Relaxed point defects in BeZn3O4 (Pmn21)

Each is one defect in a periodic cell, named by the atoms that it adds and removes. Nearby atoms may have rearranged, and its site needn't be the most stable one. Unless it was free, the lattice is the bulk crystal's, which may come from another functional.

O in place of one Be atom (Be7O33Zn24, charge -1, atomic moments summing to 0.9 μB), loosely relaxed in r2SCAN+rVV10:
64
Lattice="6.1433 5.3349 -5 6.1433 -5.3349 -5 -6.1433 5.3349 -5" pbc="T T T"
O 6.143 4.362 -13.368
Zn 4.555 3.609 -12.521
Zn 7.713 3.589 -12.51
O 3.101 6.305 -10.89
O 1.704 3.463 -10.59
O 4.827 3.651 -10.579
O 7.49 3.651 -10.566
O 6.137 0.658 -10.511
O 1.397 9.022 -10.526
Zn 4.568 1.794 -10.055
Zn 1.532 1.689 -10.026
Zn 7.696 1.786 -10.042
Be 6.153 4.407 -10.012
Zn 3.125 4.546 -10.026
Zn 1.554 7.092 -10.011
O -0.299 4.821 -9.376
O 6.165 -0.974 -8.402
O 6.136 4.377 -8.371
O 9.194 -0.625 -8.076
O 4.378 1.716 -8.115
O 7.909 1.725 -8.109
O 3.103 4.696 -8.06
O 3.088 -0.644 -8.049
O 1.683 1.641 -8.048
O -1.681 1.665 -8.042
O -0.047 4.352 -8.016
O -1.732 7.048 -8.037
O 1.698 7.02 -8.045
Zn 6.146 0.833 -7.683
Zn 1.665 3.51 -7.564
Zn 7.675 -1.752 -7.452
Zn 4.635 -1.75 -7.497
Zn -0.001 0.785 -7.513
Be 3.072 0.908 -7.516
Be 9.215 0.913 -7.527
Zn 4.617 3.55 -7.472
Zn 7.655 3.556 -7.474
Be 3.079 6.241 -7.503
Zn -1.727 3.505 -7.449
Zn -0.026 6.283 -7.448
O 3.055 0.965 -5.884
O 6.153 1.16 -5.856
O -3.044 6.206 -5.898
O 3.044 6.234 -5.89
O 6.143 -4.724 -5.564
O 4.499 -1.871 -5.617
O 0.007 0.632 -5.55
O 1.353 3.624 -5.599
O -1.367 3.617 -5.527
O 4.737 3.69 -5.527
Zn 4.616 -3.651 -5.012
Zn 3.056 -0.795 -5.026
Zn -1.503 1.737 -4.997
Zn 1.514 1.758 -5.01
Zn 4.604 1.754 -5.001
Be 0.005 4.402 -5.033
Be 6.139 4.4 -5.005
Zn -3.053 4.504 -4.991
Zn 3.029 4.501 -5.019
O 3.029 -0.644 -3.065
O -1.705 1.682 -3.057
O 1.69 1.68 -3.066
Zn -0.002 0.814 -2.526
Be 3.048 0.906 -2.509

O in place of one Be atom (Be7O33Zn24, charge -3, atomic moments summing to 0.9 μB), loosely relaxed in r2SCAN+rVV10:
64
Lattice="6.1433 5.3349 -5 6.1433 -5.3349 -5 -6.1433 5.3349 -5" pbc="T T T"
O 6.137 4.369 -13.296
Zn 4.549 3.552 -12.53
Zn 7.723 3.552 -12.527
O 3.026 6.292 -10.877
O 6.139 0.624 -10.562
O 1.653 3.466 -10.561
O 4.805 3.677 -10.573
O 7.472 3.678 -10.571
O 1.437 9.073 -10.391
Zn 4.587 1.786 -10.174
Zn 7.691 1.787 -10.174
Zn 1.526 1.699 -9.952
Be 6.138 4.401 -9.977
Zn 3.088 4.528 -9.969
Zn 1.419 7.057 -10.049
Be -0.006 9.753 -9.929
O -0.007 5.762 -9.719
O 6.137 -1.016 -8.395
O 4.264 1.676 -8.26
O 8.008 1.675 -8.26
O 6.137 4.336 -8.348
O 3.103 -0.672 -8.009
O 9.168 -0.673 -8.009
O -1.68 1.605 -7.991
O 1.663 1.604 -7.988
O -0.004 4.178 -7.985
O 3.166 4.637 -8.008
O -1.792 7.019 -8
O 1.779 7.02 -8
Zn 6.135 0.793 -7.861
Zn -0.006 6.056 -7.678
Be 3.063 0.883 -7.531
Be 9.208 0.882 -7.53
Zn -1.669 3.514 -7.514
Zn 1.659 3.513 -7.51
Be 3.112 6.206 -7.488
Zn 4.621 -1.797 -7.43
Zn 7.651 -1.798 -7.427
Zn -0.01 0.784 -7.442
Zn 4.686 3.404 -7.376
Zn 7.589 3.404 -7.377
O 6.136 2.005 -6.478
O 3.103 0.957 -5.877
O -3.096 6.204 -5.88
O 3.085 6.203 -5.881
O 4.483 -1.866 -5.564
O 6.137 -4.714 -5.51
O -0.005 0.641 -5.483
O -1.382 3.585 -5.513
O 1.372 3.584 -5.51
O 4.696 3.736 -5.391
Be -0.005 4.362 -5.072
Zn 4.606 -3.633 -4.954
Zn 3.048 -0.806 -4.97
Zn -1.564 1.722 -4.985
Zn 1.553 1.72 -4.981
Zn 4.709 1.72 -5.05
Zn -3.005 4.516 -4.957
Zn 2.996 4.516 -4.958
O 2.966 -0.698 -3.009
O -1.668 1.647 -3.038
O 1.655 1.646 -3.035
Zn -0.008 0.738 -2.476
Be 3.02 0.87 -2.487

Zn in place of one O atom (Be8O31Zn25, charge +4), relaxed in r2SCAN+rVV10:
64
Lattice="6.1433 5.3349 -5 6.1433 -5.3349 -5 -6.1433 5.3349 -5" pbc="T T T"
O 6.066 4.36 -13.46
Zn 7.685 3.621 -12.634
Zn 4.633 3.465 -12.488
Be 3.068 6.274 -12.49
O 3.039 6.256 -10.904
O 9.101 0.834 -10.747
O 7.51 3.86 -10.679
O 4.776 3.635 -10.577
O 1.451 8.886 -10.6
O 1.385 3.572 -10.458
Zn 7.637 2.1 -10.146
Be 6.095 4.468 -10.054
Be 0.146 9.624 -10.096
Zn 1.47 1.626 -10.041
Zn 4.559 1.786 -10.045
Be 0.001 4.397 -10
Zn 3.099 4.527 -10.045
Zn 1.53 7.034 -9.957
Zn 7.769 -0.139 -9.401
O 6.204 -0.995 -8.45
O -0.044 4.34 -8.351
O 6.154 4.361 -8.441
O 7.788 1.602 -8.171
O 9.172 -0.7 -8.116
O 3.106 -0.645 -8.1
O -1.752 1.648 -8.112
O 1.66 1.618 -8.063
O 4.425 1.65 -8.114
O -1.721 6.969 -8.05
O 3.065 4.674 -8.037
O 1.672 7.018 -7.973
Zn 1.588 3.497 -7.898
Zn 4.603 3.535 -7.607
Zn 7.676 3.544 -7.557
Zn -0.02 6.107 -7.551
Zn 4.551 -1.797 -7.529
Zn -0.057 0.785 -7.542
Be 3.064 0.904 -7.546
Zn -1.607 3.533 -7.54
Be 3.013 6.206 -7.466
Zn 7.69 -1.92 -7.365
Zn 6.057 0.862 -7.418
O 3.077 0.999 -5.913
O -3.083 6.262 -5.903
O 4.997 3.455 -5.698
O 4.795 -1.671 -5.603
O -0.105 0.693 -5.585
O -1.456 3.587 -5.573
O 6.172 0.588 -5.528
O 0.041 5.898 -5.529
Zn 3.139 -0.782 -5.057
Zn 4.645 -3.474 -5.046
Zn 1.519 1.411 -4.95
Zn 4.633 1.685 -4.992
Zn -3.143 4.524 -5.049
Zn -1.615 1.728 -4.947
Be -0.545 4.568 -4.899
Zn 4.001 4.752 -4.851
O 3.044 -0.679 -3.107
O 1.664 1.641 -3.066
O -1.763 1.659 -2.979
Zn -0.066 0.748 -2.543
Be 3.064 0.858 -2.528
O -0.091 0.555 -0.578

Zn in place of one O atom (Be8O31Zn25, charge -2), loosely relaxed in r2SCAN+rVV10:
64
Lattice="6.1433 5.3349 -5 6.1433 -5.3349 -5 -6.1433 5.3349 -5" pbc="T T T"
O 6.178 4.399 -13.383
Zn 4.626 3.582 -12.537
Be 3.175 6.339 -12.457
Zn 7.638 3.576 -12.411
O 3.085 0.933 -10.814
O 1.38 3.737 -10.787
O 3.239 6.485 -10.836
O 4.75 3.539 -10.565
O 1.29 8.946 -10.582
O 6.06 0.751 -10.533
O 7.573 3.466 -10.455
Zn 1.497 1.883 -10.178
Zn 3.109 4.62 -10.246
Zn 7.753 1.569 -9.974
Be 6.128 4.205 -10.014
Zn 1.608 7.097 -9.988
Zn 4.496 1.809 -9.886
O 0.02 4.457 -8.526
O 6.131 4.302 -8.367
O 5.991 -0.749 -8.348
O 3.133 4.774 -8.276
O 1.794 1.691 -8.225
O -1.651 1.762 -8.075
O 3.021 -0.652 -7.97
O 7.91 1.707 -8.018
O -1.697 7.011 -8.02
O 1.706 7.051 -8.024
Zn 7.731 -1.796 -7.916
O 9.319 -0.547 -7.929
O 4.435 1.712 -7.943
Zn 1.623 3.656 -7.671
Be 3.102 6.267 -7.58
Zn 4.566 -1.784 -7.528
Zn 0.096 0.913 -7.543
Be 3.043 0.919 -7.476
Zn 4.505 3.636 -7.482
Zn 7.745 3.601 -7.528
Zn 0.017 6.129 -7.536
Zn 6.197 0.95 -7.437
Zn -1.36 3.593 -7.425
Be -3.011 6.181 -7.428
O 3.16 6.263 -5.935
O 3.029 0.867 -5.827
O -0.001 0.255 -5.714
O 4.822 -1.702 -5.6
O 6.148 -4.706 -5.547
O 6.151 0.732 -5.528
Zn 1.016 3.315 -5.493
O 4.794 3.642 -5.541
O -1.62 3.891 -5.467
Be 6.179 -0.867 -5.133
Zn -1.145 1.883 -5.069
Zn 4.644 -3.584 -5.007
Zn 3.135 -0.926 -4.99
Zn 4.544 1.774 -4.993
Zn 3.018 4.443 -5.037
Be 6.121 4.408 -5.002
Zn -3.343 4.58 -4.908
Zn 1.408 1.229 -4.763
Be -0.608 4.834 -4.798
O -1.69 1.711 -3.101
O 3.173 -0.696 -3.033
O 1.713 1.491 -2.834
Zn -0.078 0.761 -2.507

Zn in place of one O atom (Be8O31Zn25, charge -4), loosely relaxed in r2SCAN+rVV10:
64
Lattice="6.1433 5.3349 -5 6.1433 -5.3349 -5 -6.1433 5.3349 -5" pbc="T T T"
O 6.164 4.474 -13.715
Zn 7.491 3.893 -12.268
Zn 4.868 3.922 -12.243
O 2.988 6.366 -10.853
O 1.375 8.97 -10.715
O 1.334 3.741 -10.551
Zn 1.518 1.805 -10.217
O 7.516 3.208 -10.161
O 4.598 3.285 -10.231
Zn 3.132 4.592 -10.025
Zn 4.544 1.415 -9.92
Zn 7.725 1.367 -9.87
Be -0.032 4.475 -9.942
Zn 1.537 7.2 -9.896
Be 6.064 3.769 -9.759
O 6.137 -0.973 -8.343
O -2.001 1.831 -8.309
O 2.016 1.842 -8.328
O -0.013 4.449 -8.315
O 6.09 4.196 -8.235
O 2.961 4.758 -8.068
O 3.041 -0.614 -8.036
O 9.301 -0.634 -7.983
Zn -0.021 1.071 -7.976
O 4.562 1.587 -7.999
O 7.754 1.545 -7.936
O -1.646 7.199 -7.916
O 1.669 7.207 -7.942
Zn 7.808 3.504 -7.657
Zn 4.407 3.507 -7.583
Zn 4.54 -1.732 -7.502
Zn 7.74 -1.696 -7.501
Be 9.185 0.94 -7.485
Be 3.139 0.965 -7.518
Zn -1.551 3.55 -7.505
Zn 1.489 3.509 -7.468
Zn 0.019 6.24 -7.49
Be -3.009 6.298 -7.501
Be 3.013 6.3 -7.497
Zn 6.13 0.734 -7.318
Zn 0.148 0.266 -5.873
O 3.252 1.122 -5.895
O -3.109 6.147 -5.907
O 3.105 6.179 -5.893
O 4.784 3.653 -5.677
O -0.016 5.855 -5.563
O 4.726 -1.564 -5.544
O -1.425 3.673 -5.515
O 1.449 3.734 -5.481
O 6.162 0.708 -5.38
Be 6.155 4.465 -5.271
Zn 4.621 -3.497 -5.218
Zn 2.818 -0.665 -5.091
Zn -1.422 1.724 -5.066
Zn 1.552 1.81 -5.007
Zn -3.166 4.438 -4.968
Be -0.008 4.352 -4.988
Zn 4.665 1.877 -4.855
Zn 3.202 4.476 -4.933
O 3.125 -0.569 -3.115
Zn 0.013 0.821 -2.954
O -1.804 1.758 -3.017
O 1.819 1.792 -2.976
O -0.006 0.712 -0.841

Zn in place of one O atom (Be8O31Zn25, charge +3, atomic moments summing to 0.6 μB), relaxed in r2SCAN+rVV10:
64
Lattice="6.1433 5.3349 -5 6.1433 -5.3349 -5 -6.1433 5.3349 -5" pbc="T T T"
O 6.072 4.365 -13.434
Zn 7.663 3.572 -12.561
Zn 4.569 3.515 -12.487
O 3.055 0.958 -10.897
O 3.059 6.215 -10.917
O 4.767 3.661 -10.571
O 7.493 3.698 -10.609
O 1.459 8.9 -10.575
O 1.355 3.593 -10.512
Be 0.164 9.632 -10.073
Zn 1.476 1.693 -10.019
Zn 4.574 1.808 -10.042
Zn 7.636 1.907 -10.002
Be 0.002 4.405 -9.992
Zn 3.054 4.498 -10.006
Be 6.132 4.452 -10.029
Zn 1.551 7.032 -9.985
O 6.168 -0.977 -8.452
O 6.138 4.376 -8.412
O -0.021 4.322 -8.338
O 9.117 -0.675 -8.199
O 3.062 -0.655 -8.071
O -1.746 1.641 -8.115
O 1.676 1.65 -8.057
O 4.446 1.63 -8.107
O 7.802 1.672 -8.075
O -1.721 7.003 -8.05
O 3.055 4.651 -8.025
O 1.68 6.996 -8.005
Zn 1.563 3.51 -7.617
Zn 4.6 3.52 -7.584
Zn -0.029 6.117 -7.572
Zn 4.544 -1.788 -7.525
Zn -0.033 0.793 -7.527
Zn 6.13 0.826 -7.465
Be 3.069 0.9 -7.534
Be 9.162 0.922 -7.531
Zn -1.611 3.539 -7.539
Zn 7.677 3.571 -7.54
Be 3.029 6.204 -7.482
Zn 7.674 -1.84 -7.418
O 3.069 0.986 -5.903
O 2.98 6.153 -5.786
O 5.004 3.479 -5.672
O 4.76 -1.632 -5.591
O -0.022 0.692 -5.568
O -1.493 3.595 -5.558
O 0.032 5.877 -5.552
O 6.173 0.598 -5.534
Zn 4.636 -3.429 -5.052
Zn 3.047 -0.776 -5.046
Zn -1.589 1.7 -4.978
Zn 1.536 1.705 -5.03
Zn 4.634 1.686 -5.004
Zn -3.158 4.561 -5.023
Zn 1.693 4.586 -4.995
Be -0.586 4.594 -4.874
Zn 4.089 4.848 -4.798
O 3.05 -0.652 -3.087
O 1.669 1.685 -3.088
O -1.751 1.664 -2.999
Zn -0.03 0.782 -2.553
Be 3.057 0.891 -2.536
O -0.08 0.581 -0.564

Zn in place of one O atom (Be8O31Zn25, charge -1, atomic moments summing to 0.6 μB), loosely relaxed in r2SCAN+rVV10:
64
Lattice="6.1433 5.3349 -5 6.1433 -5.3349 -5 -6.1433 5.3349 -5" pbc="T T T"
O 6.169 4.387 -13.392
Zn 4.589 3.594 -12.571
Be 3.141 6.312 -12.503
Zn 7.652 3.58 -12.441
O 3.208 6.426 -10.874
O 3.077 0.918 -10.811
O 1.397 3.714 -10.7
O 4.742 3.549 -10.595
O 1.301 8.935 -10.586
O 6.058 0.764 -10.539
O 7.56 3.509 -10.486
Zn 3.117 4.604 -10.187
Zn 1.509 1.847 -10.097
Zn 7.732 1.622 -9.985
Be 6.116 4.227 -10.041
Zn 1.603 7.083 -9.999
Zn 4.495 1.82 -9.909
O 6.041 -0.776 -8.369
O 6.147 4.346 -8.392
O 0.066 4.406 -8.421
O 3.164 4.789 -8.238
O 9.252 -0.58 -8.073
O -1.662 1.744 -8.08
O 1.775 1.732 -8.14
O 3.038 -0.639 -8.001
O 4.443 1.704 -7.964
O 7.889 1.712 -8.03
O -1.693 7.011 -8.024
O 1.71 7.051 -8.038
Zn 7.706 -1.782 -7.73
Zn 0.073 0.88 -7.578
Be 3.107 6.294 -7.571
Zn 4.58 -1.757 -7.505
Be 3.053 0.923 -7.468
Zn -1.441 3.595 -7.479
Zn 4.56 3.625 -7.501
Zn 7.729 3.601 -7.531
Zn 1.701 3.676 -7.548
Zn 0.017 6.147 -7.538
Zn 6.191 0.935 -7.424
Be -3.014 6.207 -7.432
O 3.144 6.304 -5.931
O 3.055 0.855 -5.829
O -0.041 0.294 -5.733
O 6.164 -4.712 -5.555
O 4.842 -1.7 -5.565
O 4.792 3.634 -5.552
O 6.155 0.693 -5.502
O -1.552 3.852 -5.511
Zn 0.962 3.295 -5.403
Zn 3.002 4.457 -5.16
Be 6.197 -0.889 -5.055
Zn -1.209 1.828 -5.062
Zn 4.657 -3.594 -5.015
Zn 3.135 -0.935 -5.005
Zn 4.561 1.765 -4.995
Be 6.126 4.399 -5.01
Zn -3.3 4.54 -4.942
Zn 1.424 1.196 -4.796
Be -0.607 4.855 -4.804
O -1.695 1.741 -3.095
O 3.135 -0.666 -3.049
O 1.731 1.565 -2.868
Zn -0.061 0.802 -2.513

Be in place of one O atom (Be9O31Zn24, charge +2), loosely relaxed in r2SCAN+rVV10:
64
Lattice="6.1433 5.3349 -5 6.1433 -5.3349 -5 -6.1433 5.3349 -5" pbc="T T T"
O 6.227 4.387 -13.435
Zn 7.73 3.546 -12.571
Zn 4.618 3.635 -12.623
O 3.109 0.956 -10.894
O 3.094 6.228 -10.933
O 1.373 3.618 -10.629
O 7.576 3.622 -10.626
O 4.828 3.716 -10.645
O 1.376 8.889 -10.614
Zn 4.69 1.862 -10.228
Zn 7.751 1.733 -10.11
Be 6.224 4.438 -10.072
Zn 1.533 1.752 -10.038
Be 0.058 4.346 -9.965
Zn 3.076 4.472 -10.045
Zn 1.616 7.045 -9.974
O 5.945 -0.835 -8.381
Be 4.618 -0.001 -8.365
O 6.183 4.307 -8.445
O 0.119 4.31 -8.327
O 9.189 -0.657 -8.181
O 3.251 -0.657 -8.13
O 4.56 1.519 -8.13
O -1.621 1.642 -8.052
O 1.754 1.707 -8.084
O 7.978 1.72 -8.15
O 3.082 4.581 -8.093
O -1.642 7.042 -8.045
O 1.78 6.994 -8.04
Zn 7.723 -1.766 -7.558
Be 9.297 0.887 -7.574
Zn -1.507 3.541 -7.604
Zn 7.752 3.584 -7.585
Zn 0.05 6.119 -7.601
Zn 0.076 0.793 -7.526
Be 2.991 0.987 -7.451
Zn 4.647 3.557 -7.549
Be 3.116 6.13 -7.54
Zn 4.62 -2.108 -7.317
Zn 6.495 0.92 -7.326
Zn 1.598 3.544 -7.267
O 3.097 0.939 -5.888
O 3.118 6.149 -5.907
O 0.145 0.692 -5.562
O -1.355 3.609 -5.59
O 4.8 3.594 -5.602
O 0.04 5.94 -5.594
O 4.789 -1.771 -5.463
O 6.179 0.596 -5.486
Zn 2.927 4.32 -5.164
Zn -3.125 4.47 -5.228
Zn -1.472 1.677 -5.096
Zn 1.594 2.029 -5.137
Be 6.168 4.383 -5.074
Be -0.158 4.479 -5.05
Zn 4.651 -3.749 -4.997
Zn 3.082 -0.805 -5.023
Zn 4.645 1.741 -5.006
O 3.127 -0.623 -3.062
O -1.657 1.548 -3.129
O 1.737 1.722 -3.147
Zn 0.106 0.741 -2.614
Be 3.117 0.947 -2.553
O 0.067 0.593 -0.643

Be in place of one O atom (Be9O31Zn24, charge +4), loosely relaxed in r2SCAN+rVV10:
64
Lattice="6.1433 5.3349 -5 6.1433 -5.3349 -5 -6.1433 5.3349 -5" pbc="T T T"
O 6.173 4.325 -13.361
Zn 4.652 3.521 -12.503
Zn 7.777 3.606 -12.525
O 3.29 6.431 -10.796
O 9.156 0.912 -10.722
O 1.343 3.618 -10.613
O 7.497 3.662 -10.563
O 1.391 8.98 -10.592
O 4.774 3.665 -10.545
Zn 3.007 4.47 -10.3
Zn 1.599 1.737 -10.054
Be 6.158 4.339 -10.064
Zn 4.603 1.765 -10.031
Zn 7.587 1.755 -9.972
Zn 1.589 7.127 -9.982
Be 0.072 9.705 -9.984
Zn 4.594 6.037 -9.222
O 6.135 -0.938 -8.481
O 0.093 4.484 -8.41
O 6.112 4.588 -8.438
O 3.114 -0.586 -8.119
O 4.492 1.728 -8.075
O 1.77 1.764 -8.066
O 3.207 4.807 -8.147
O -1.682 7.027 -8.088
O 7.871 1.738 -8.021
O 1.782 7.061 -8.009
O 9.255 -0.59 -7.946
O -1.634 1.809 -7.876
Zn 1.702 3.642 -7.937
Zn 0.124 0.789 -7.74
Zn -1.54 3.846 -7.697
Zn 7.671 -1.714 -7.608
Zn 0.053 6.252 -7.557
Zn 4.604 -1.688 -7.508
Zn 6.171 0.837 -7.537
Be 3.131 0.962 -7.542
Be 9.205 0.987 -7.506
Zn 4.658 3.576 -7.51
Zn 7.668 3.631 -7.549
Be 3.055 6.319 -7.329
Be -1.468 1.949 -6.181
O 3.058 1.003 -5.903
O -3.041 6.25 -5.921
O -0.198 0.864 -5.682
O -1.332 3.488 -5.694
O 6.239 0.672 -5.593
O 4.849 3.611 -5.572
O -0.031 5.925 -5.607
O 4.786 -1.623 -5.522
O 6.136 -4.682 -5.369
Be 6.164 -0.856 -5.056
Zn 3.071 -0.808 -5.096
Zn -3.069 4.471 -5.076
Zn 4.618 -3.475 -5.017
Zn 1.485 1.46 -4.965
Zn 4.669 1.715 -5.043
Be -0.37 4.534 -4.982
Zn 3.479 4.661 -4.826
O 3 -0.57 -3.14
O 1.718 1.754 -3.094
O -1.635 1.734 -2.668
Be 3.102 0.956 -2.554
Zn 0.16 0.896 -2.273

Be in place of one O atom (Be9O31Zn24, charge -2), loosely relaxed in r2SCAN+rVV10:
64
Lattice="6.1433 5.3349 -5 6.1433 -5.3349 -5 -6.1433 5.3349 -5" pbc="T T T"
O 6.153 4.49 -13.462
Zn 4.61 3.567 -12.663
Zn 7.599 3.586 -12.549
Be 4.514 5.698 -11.076
O 3.086 6.113 -10.969
O 9.199 0.98 -10.917
O 5.104 4.344 -10.894
O 7.576 3.609 -10.553
O 6.05 0.763 -10.484
O 1.243 3.595 -10.55
O 1.376 8.854 -10.518
Zn 1.538 1.678 -10.081
Zn 7.675 1.709 -9.997
Be -0.03 4.396 -9.97
Zn 1.633 6.943 -9.995
Zn 4.405 1.833 -9.903
Zn 3.128 3.881 -9.864
Be 6.282 4.178 -9.925
O 6.155 -0.935 -8.363
O 6.177 4.305 -8.389
O -0.031 4.367 -8.335
O 9.209 -0.63 -8.161
O -1.876 1.741 -8.235
O 1.696 1.663 -8.072
O 3.027 -0.673 -7.974
O 7.768 1.69 -8.037
O 3.026 4.727 -8.032
O -1.654 7.008 -8.038
O 1.646 7.031 -8.038
O 4.427 1.561 -7.848
Be 9.12 0.92 -7.647
Zn 4.549 3.519 -7.596
Zn 4.596 -1.755 -7.506
Zn 7.722 -1.724 -7.482
Zn -1.566 3.511 -7.482
Zn 1.538 3.55 -7.51
Zn 7.73 3.578 -7.452
Zn -0.007 6.118 -7.459
Be 3.036 6.278 -7.547
Zn 6.132 0.779 -7.446
Be 3.019 0.88 -7.436
Zn -0.027 0.987 -7.435
Be -3.006 6.205 -7.444
O 2.956 0.962 -5.795
O -3.084 6.06 -5.849
O 4.756 -1.678 -5.553
O 4.788 3.607 -5.603
O 1.37 3.758 -5.568
O 6.149 0.62 -5.481
O -1.353 3.758 -5.54
Zn 4.678 -3.612 -5.13
Be 6.157 4.397 -5.078
Zn 3.11 4.53 -5.124
Zn 3.1 -0.82 -4.994
Zn 4.601 1.73 -5.033
Be -0.001 4.528 -4.992
Zn 1.452 1.784 -4.89
Zn -0.833 1.998 -4.9
Zn -3.092 4.399 -4.923
O 3.087 -0.663 -3.056
O -1.798 1.743 -3.107
O 1.885 1.753 -2.917
Zn 0.052 0.882 -2.725
O 0.015 0.585 -0.729

Be in place of one O atom (Be9O31Zn24, charge +3, atomic moments summing to 0.6 μB), loosely relaxed in r2SCAN+rVV10:
64
Lattice="6.1433 5.3349 -5 6.1433 -5.3349 -5 -6.1433 5.3349 -5" pbc="T T T"
O 6.182 4.344 -13.361
Zn 4.614 3.572 -12.543
Zn 7.773 3.603 -12.536
O 3.3 6.397 -10.804
O 9.149 0.876 -10.741
O 1.338 3.625 -10.657
O 7.505 3.643 -10.57
O 4.776 3.699 -10.565
O 1.372 8.972 -10.59
Zn 2.975 4.441 -10.164
Be 6.184 4.344 -10.068
Zn 7.599 1.739 -9.976
Zn 1.595 1.79 -10.012
Zn 4.602 1.787 -10.046
Be 0.049 4.439 -10.021
Zn 1.606 7.114 -9.996
Be 0.034 9.727 -9.987
Zn 4.648 6.037 -9.241
O 6.11 -0.941 -8.466
O 0.176 4.431 -8.372
O 6.115 4.577 -8.443
O 3.123 -0.597 -8.123
O 4.512 1.728 -8.084
O 1.797 1.781 -8.06
O 3.19 4.787 -8.144
O -1.663 7.035 -8.078
O 9.241 -0.593 -8.046
O 7.872 1.731 -8.017
O 1.786 7.059 -8.02
O -1.629 1.797 -7.881
Zn 0.152 0.802 -7.727
Zn -1.511 3.831 -7.741
Zn 7.684 -1.71 -7.619
Be 3.146 0.955 -7.55
Zn 0.06 6.227 -7.566
Zn 4.602 -1.698 -7.461
Zn 6.174 0.824 -7.516
Be 9.22 0.951 -7.539
Zn 1.699 3.635 -7.486
Zn 4.661 3.581 -7.505
Zn 7.672 3.627 -7.546
Be 3.064 6.304 -7.348
Be -1.467 1.946 -6.189
O 3.081 0.983 -5.912
O -3.06 6.281 -5.922
O -0.154 0.936 -5.682
O -1.361 3.498 -5.705
O 6.236 0.652 -5.565
O 4.819 3.628 -5.562
O -0.041 5.926 -5.603
O 4.771 -1.655 -5.467
O 6.169 -4.674 -5.4
Zn 3.043 -0.772 -5.07
Zn 1.538 1.828 -5.108
Zn -3.083 4.492 -5.09
Zn 4.597 -3.558 -5.025
Zn 4.673 1.727 -5.041
Zn 3.132 4.437 -5.004
Be -0.365 4.519 -4.983
O 1.739 1.762 -3.153
O 3.015 -0.577 -3.112
O -1.625 1.72 -2.68
Be 3.101 0.969 -2.567
Zn 0.213 0.908 -2.303
